Crystal record: Ag2CdGeSe4 (I-4)

This crystal was modelled from Ag2CdGeTe4 (I-4; itself a constructed crystal) by replacing Te by Se.

Structure relaxed by r2SCAN in our DFT code. Also run on that structure: the hybrid HSE06 (our DFT code).

Computing times, on virtual CPUs of a shared AMD EPYC server
Method | k-points | One run
r2SCAN (our DFT code) | 5×5×5 | 96 s on 1 CPU
SCAN (VASP) | 5×5×5 | not given
MS-PBEl (VASP) | 5×5×5 | not given
HSE06 (our DFT code) | 3×3×3 | 84 s on 1 CPU
HSEsol (our DFT code) | 3×3×3 | 1.7 min on 1 CPU
One run is the wall time to compute the 8-atom cell from scratch, at fixed geometry with those k-points, plus any analysis of its bands, orbitals and charges, which differs between methods.

For the thermal conductivity, force constants were fitted to randomly displaced supercells, with k-meshes of their own, for the phonons' Boltzmann equation with three-phonon, four-phonon and isotope scattering. The crystal is perfect, ordered and at its 0 K volume, and conduction and scattering by electrons are left out. With r2SCAN or PBEsol, half of about 90 measured crystals came within a fifth and nine in ten within a factor of 2, not counting the softest and most anharmonic, for which no value is given. Heat that tunnels between modes is added, by Wigner's formula. Where a gap was too narrow for Born charges, long-range dipole forces are left out, which in tests changed a value by up to about 10%. A learned potential lacks long-range dipole forces, and is typically 10 to 25% from DFT.

The crystal is tetragonal, I-4 (No. 82), with a = 6.061 Å, c = 11.533 Å. Its sites are Ge 2c (0, 1/2, 1/4); Ag 2a (0, 0, 0), 2d (1/2, 0, 1/4); Cd 2b (0, 0, 1/2); Se 8g (0.228, 0.269, 0.1330).

Property | Method and value
Band gap (eV) | r2SCAN gives 0.58, HSE06 gives 1.14
Formation energy (eV/atom) | r2SCAN gives −0.379
Volume per atom (Å³) | r2SCAN gives 26.48
Mean lattice thermal conductivity at 300 K (W/(m K)) | r2SCAN gives 0.548

In r2SCAN the gap is direct; the valence edge is mainly Se p and Ag d. With a new fit of force constants to other supercells, with denser k-meshes, and a denser mesh of phonons, r2SCAN gives a mean lattice thermal conductivity at 300 K of 0.487 W/(m K). PBEsol in our DFT code disagrees on the band gap, giving 0.02 eV. Local-orbital PBEsol in the program CP2K disagrees on the band gap, giving 0.08 eV.

At 0 K, r2SCAN finds no imaginary vibration at the zone centre.